Relaxed surfaces of Ce2Cu2Zn (C2/m)

Miller indices refer to the conventional cell with roughly a = 8.7 Å, b = 6.9 Å, c = 6.9 Å, beta = 108.5°. A slab's termination, or an adsorbate's site, needn't be the most stable one. Unless it was free, the lattice is the bulk crystal's, which may come from another functional.

A (110) slab (8 Ce, 8 Cu and 4 Zn atoms, net moment 7.3 μB), relaxed in RPBE:
20
Lattice="5.6414 0 0 1.752 6.8567 0 0 0 24.4879" pbc="T T F"
Ce 5.774 5.137 7.864
Cu 3.008 3.963 8.114
Ce 3.97 1.135 8.339
Zn 2.952 6.558 8.457
Cu 1.201 2.323 8.861
Cu 4.799 3.422 10.058
Zn 4.812 6.066 10.662
Ce 1.999 4.518 10.78
Cu 3.089 1.838 11.182
Ce 0.298 0.764 11.344
Ce 4.509 3.871 13.143
Cu 1.718 2.797 13.306
Ce 2.808 0.116 13.708
Zn 1.747 5.425 13.826
Cu 5.65 1.213 14.43
Cu 3.607 2.311 15.627
Zn 3.607 4.934 16.031
Ce 6.479 3.5 16.149
Cu 1.799 0.672 16.374
Ce 6.427 6.354 16.624

A (110) slab with H added as an adsorbate (16 Ce, 16 Cu, 1 H and 8 Zn atoms, net moment 14.9 μB), relaxed in RPBE with the first 20 atoms held:
41
Lattice="-3.8894 6.8567 0 -7.3933 -6.8567 0 0 0 24.4879" pbc="T T F"
Ce -7.261 -1.719 6.614
Ce -5.509 5.137 6.614
Cu -4.385 -2.894 6.864
Cu -2.633 3.963 6.864
Ce -7.313 1.135 7.089
Ce -1.671 1.135 7.089
Zn -10.082 -0.299 7.207
Zn -4.441 -0.299 7.207
Cu -6.192 -4.534 7.611
Cu -4.44 2.323 7.611
Cu -8.236 -3.435 8.808
Cu -6.484 3.422 8.808
Zn -8.223 -0.791 9.412
Zn -2.581 -0.791 9.412
Ce -5.394 -2.338 9.53
Ce -3.642 4.518 9.53
Cu -8.194 1.838 9.932
Cu -2.552 1.838 9.932
Ce -7.095 -6.093 10.094
Ce -5.343 0.764 10.094
Ce -8.532 -2.941 11.89
Ce -6.775 3.886 11.89
Cu -5.67 -4.072 12.066
Cu -3.911 2.805 12.054
Ce -8.467 0.07 12.427
Ce -2.85 0.111 12.497
Zn -5.663 -1.442 12.637
Zn -3.907 5.414 12.587
Cu -5.624 1.238 13.13
Cu -7.39 -5.677 13.153
Cu -7.709 2.348 14.305
Cu -2.014 2.308 14.362
Zn -9.39 -1.929 14.79
Zn -3.803 -1.884 14.786
Ce -6.562 -3.487 14.909
Ce -4.8 3.435 14.968
Cu -9.466 0.635 15.097
Cu -3.77 0.701 15.293
Ce -0.968 -0.493 15.389
Ce -6.54 -0.193 15.475
H -4.914 1.382 16.346

A (110) slab with H added as an adsorbate (16 Ce, 16 Cu, 1 H and 8 Zn atoms, net moment 14.8 μB), relaxed in RPBE with the first 20 atoms held:
41
Lattice="-3.8894 6.8567 0 -7.3933 -6.8567 0 0 0 24.4879" pbc="T T F"
Ce -7.261 -1.719 6.614
Ce -5.509 5.137 6.614
Cu -4.385 -2.894 6.864
Cu -2.633 3.963 6.864
Ce -7.313 1.135 7.089
Ce -1.671 1.135 7.089
Zn -10.082 -0.299 7.207
Zn -4.441 -0.299 7.207
Cu -6.192 -4.534 7.611
Cu -4.44 2.323 7.611
Cu -8.236 -3.435 8.808
Cu -6.484 3.422 8.808
Zn -8.223 -0.791 9.412
Zn -2.581 -0.791 9.412
Ce -5.394 -2.338 9.53
Ce -3.642 4.518 9.53
Cu -8.194 1.838 9.932
Cu -2.552 1.838 9.932
Ce -7.095 -6.093 10.094
Ce -5.343 0.764 10.094
Ce -8.509 -2.92 11.895
Ce -6.78 3.825 11.875
Cu -3.907 2.812 12.04
Cu -5.674 -4.087 12.084
Ce -8.457 0.035 12.433
Ce -2.834 0.144 12.458
Zn -3.906 5.419 12.559
Zn -5.659 -1.458 12.686
Cu -7.396 -5.698 13.146
Cu -5.621 1.225 13.166
Cu -7.73 2.341 14.305
Cu -2.012 2.318 14.353
Zn -3.805 -1.909 14.75
Zn -9.386 -1.94 14.778
Ce -4.781 3.526 14.872
Ce -6.569 -3.545 15.03
Cu -9.471 0.597 15.101
Cu -3.807 0.695 15.126
Ce -0.966 -0.547 15.384
Ce -6.585 -0.192 15.598
H -6.453 -2.103 16.772

A (110) slab (16 Ce, 16 Cu and 8 Zn atoms, net moment 14.7 μB), relaxed in RPBE with the first 20 atoms held:
40
Lattice="-3.8894 6.8567 0 -7.3933 -6.8567 0 0 0 24.4879" pbc="T T F"
Ce -7.261 -1.719 6.614
Ce -5.509 5.137 6.614
Cu -4.385 -2.894 6.864
Cu -2.633 3.963 6.864
Ce -7.313 1.135 7.089
Ce -1.671 1.135 7.089
Zn -10.082 -0.299 7.207
Zn -4.441 -0.299 7.207
Cu -6.192 -4.534 7.611
Cu -4.44 2.323 7.611
Cu -8.236 -3.435 8.808
Cu -6.484 3.422 8.808
Zn -8.223 -0.791 9.412
Zn -2.581 -0.791 9.412
Ce -5.394 -2.338 9.53
Ce -3.642 4.518 9.53
Cu -8.194 1.838 9.932
Cu -2.552 1.838 9.932
Ce -7.095 -6.093 10.094
Ce -5.343 0.764 10.094
Ce -8.53 -2.975 11.892
Ce -6.782 3.863 11.889
Cu -5.68 -4.06 12.056
Cu -3.929 2.803 12.055
Ce -8.479 0.113 12.455
Ce -2.838 0.13 12.458
Zn -5.647 -1.429 12.573
Zn -3.901 5.43 12.574
Cu -7.39 -5.64 13.18
Cu -5.636 1.216 13.18
Cu -7.683 2.314 14.372
Cu -2.038 2.316 14.379
Zn -9.434 -1.92 14.78
Zn -3.791 -1.92 14.774
Ce -6.562 -3.351 14.9
Ce -4.809 3.505 14.898
Cu -9.489 0.675 15.122
Cu -3.846 0.675 15.126
Ce -6.611 -0.503 15.371
Ce -0.97 -0.503 15.373
